Relaxed structures: LaPt4Al3

Biaxial strain was applied to LaPt4Al3 in the (11-20) plane. Positive strain is tensile. Indices refer to the conventional cell of the ordered crystal (R-3m). The atoms and the rest of the lattice relaxed, so that the only stress is the imposed one.

LaPt4Al3 (R-3m), +0.75% biaxial strain in the (11-20) plane, relaxed in r2SCAN:
{"group": "C2/m", "cell": {"a": 7.451, "b": 4.243, "c": 9.374, "beta": 105.37}, "sites": [["Al", "2d", 0, 0.5, 0.5], ["Al", "4i", 0.2374, 0, 0.7128], ["La", "2a", 0, 0, 0], ["Pt", "4i", 0.0918, 0.5, 0.7783], ["Pt", "4i", 0.1378, 0, 0.4118]]}

LaPt4Al3 (R-3m), +0.75% biaxial strain in the (11-20) plane, relaxed in PBEsol:
{"group": "C2/m", "cell": {"a": 7.438, "b": 4.234, "c": 9.245, "beta": 105.56}, "sites": [["Al", "2d", 0, 0.5, 0.5], ["Al", "4i", 0.2386, 0, 0.7165], ["La", "2a", 0, 0, 0], ["Pt", "4i", 0.0925, 0.5, 0.781], ["Pt", "4i", 0.1373, 0, 0.41]]}

LaPt4Al3 (R-3m), +0.75% biaxial strain in the (11-20) plane, relaxed in HSE06:
{"group": "C2/m", "cell": {"a": 7.46, "b": 4.246, "c": 9.326, "beta": 105.46}, "sites": [["Al", "2d", 0, 0.5, 0.5], ["Al", "4i", 0.2388, 0, 0.7159], ["La", "2a", 0, 0, 0], ["Pt", "4i", 0.0916, 0.5, 0.777], ["Pt", "4i", 0.1379, 0, 0.4117]]}

LaPt4Al3 (R-3m), +1.5% biaxial strain in the (11-20) plane, relaxed in r2SCAN:
{"group": "C2/m", "cell": {"a": 7.507, "b": 4.216, "c": 9.444, "beta": 105.37}, "sites": [["Al", "2d", 0, 0.5, 0.5], ["Al", "4i", 0.2371, 0, 0.7122], ["La", "2a", 0, 0, 0], ["Pt", "4i", 0.0906, 0.5, 0.7775], ["Pt", "4i", 0.1385, 0, 0.4122]]}

LaPt4Al3 (R-3m), +1.5% biaxial strain in the (11-20) plane, relaxed in PBEsol:
{"group": "C2/m", "cell": {"a": 7.494, "b": 4.207, "c": 9.314, "beta": 105.56}, "sites": [["Al", "2d", 0, 0.5, 0.5], ["Al", "4i", 0.2381, 0, 0.7159], ["La", "2a", 0, 0, 0], ["Pt", "4i", 0.0911, 0.5, 0.7802], ["Pt", "4i", 0.1382, 0, 0.4104]]}

LaPt4Al3 (R-3m), +1.5% biaxial strain in the (11-20) plane, relaxed in HSE06:
{"group": "C2/m", "cell": {"a": 7.515, "b": 4.219, "c": 9.396, "beta": 105.46}, "sites": [["Al", "2d", 0, 0.5, 0.5], ["Al", "4i", 0.2387, 0, 0.7153], ["La", "2a", 0, 0, 0], ["Pt", "4i", 0.0904, 0.5, 0.7761], ["Pt", "4i", 0.1388, 0, 0.4122]]}

LaPt4Al3 (R-3m), +2.25% biaxial strain in the (11-20) plane, relaxed in r2SCAN:
{"group": "C2/m", "cell": {"a": 7.562, "b": 4.19, "c": 9.513, "beta": 105.37}, "sites": [["Al", "2d", 0, 0.5, 0.5], ["Al", "4i", 0.2367, 0, 0.7117], ["La", "2a", 0, 0, 0], ["Pt", "4i", 0.0893, 0.5, 0.7767], ["Pt", "4i", 0.1393, 0, 0.4127]]}

LaPt4Al3 (R-3m), +2.25% biaxial strain in the (11-20) plane, relaxed in PBEsol:
{"group": "C2/m", "cell": {"a": 7.549, "b": 4.18, "c": 9.383, "beta": 105.56}, "sites": [["Al", "2d", 0, 0.5, 0.5], ["Al", "4i", 0.2376, 0, 0.7153], ["La", "2a", 0, 0, 0], ["Pt", "4i", 0.0895, 0.5, 0.7794], ["Pt", "4i", 0.1391, 0, 0.4109]]}

LaPt4Al3 (R-3m), +2.25% biaxial strain in the (11-20) plane, relaxed in HSE06:
{"group": "C2/m", "cell": {"a": 7.571, "b": 4.191, "c": 9.465, "beta": 105.46}, "sites": [["Al", "2d", 0, 0.5, 0.5], ["Al", "4i", 0.2386, 0, 0.7149], ["La", "2a", 0, 0, 0], ["Pt", "4i", 0.0891, 0.5, 0.7753], ["Pt", "4i", 0.1397, 0, 0.4126]]}

LaPt4Al3 (R-3m), +2.25% biaxial strain in the (11-20) plane, other dimensions held, relaxed in r2SCAN:
{"group": "C2/m", "cell": {"a": 7.562, "b": 4.27, "c": 9.513, "beta": 105.37}, "sites": [["Al", "2d", 0, 0.5, 0.5], ["Al", "4i", 0.2365, 0, 0.7106], ["La", "2a", 0, 0, 0], ["Pt", "4i", 0.0903, 0.5, 0.7755], ["Pt", "4i", 0.1387, 0, 0.4135]]}

LaPt4Al3 (R-3m), +2.25% biaxial strain in the (11-20) plane, other dimensions held, relaxed in PBEsol:
{"group": "C2/m", "cell": {"a": 7.549, "b": 4.262, "c": 9.383, "beta": 105.56}, "sites": [["Al", "2d", 0, 0.5, 0.5], ["Al", "4i", 0.2376, 0, 0.7142], ["La", "2a", 0, 0, 0], ["Pt", "4i", 0.0908, 0.5, 0.7781], ["Pt", "4i", 0.1383, 0, 0.4116]]}

LaPt4Al3 (R-3m), +2.25% biaxial strain in the (11-20) plane, other dimensions held, relaxed in HSE06:
{"group": "C2/m", "cell": {"a": 7.571, "b": 4.275, "c": 9.465, "beta": 105.46}, "sites": [["Al", "2d", 0, 0.5, 0.5], ["Al", "4i", 0.2381, 0, 0.7135], ["La", "2a", 0, 0, 0], ["Pt", "4i", 0.0901, 0.5, 0.7741], ["Pt", "4i", 0.1389, 0, 0.4134]]}
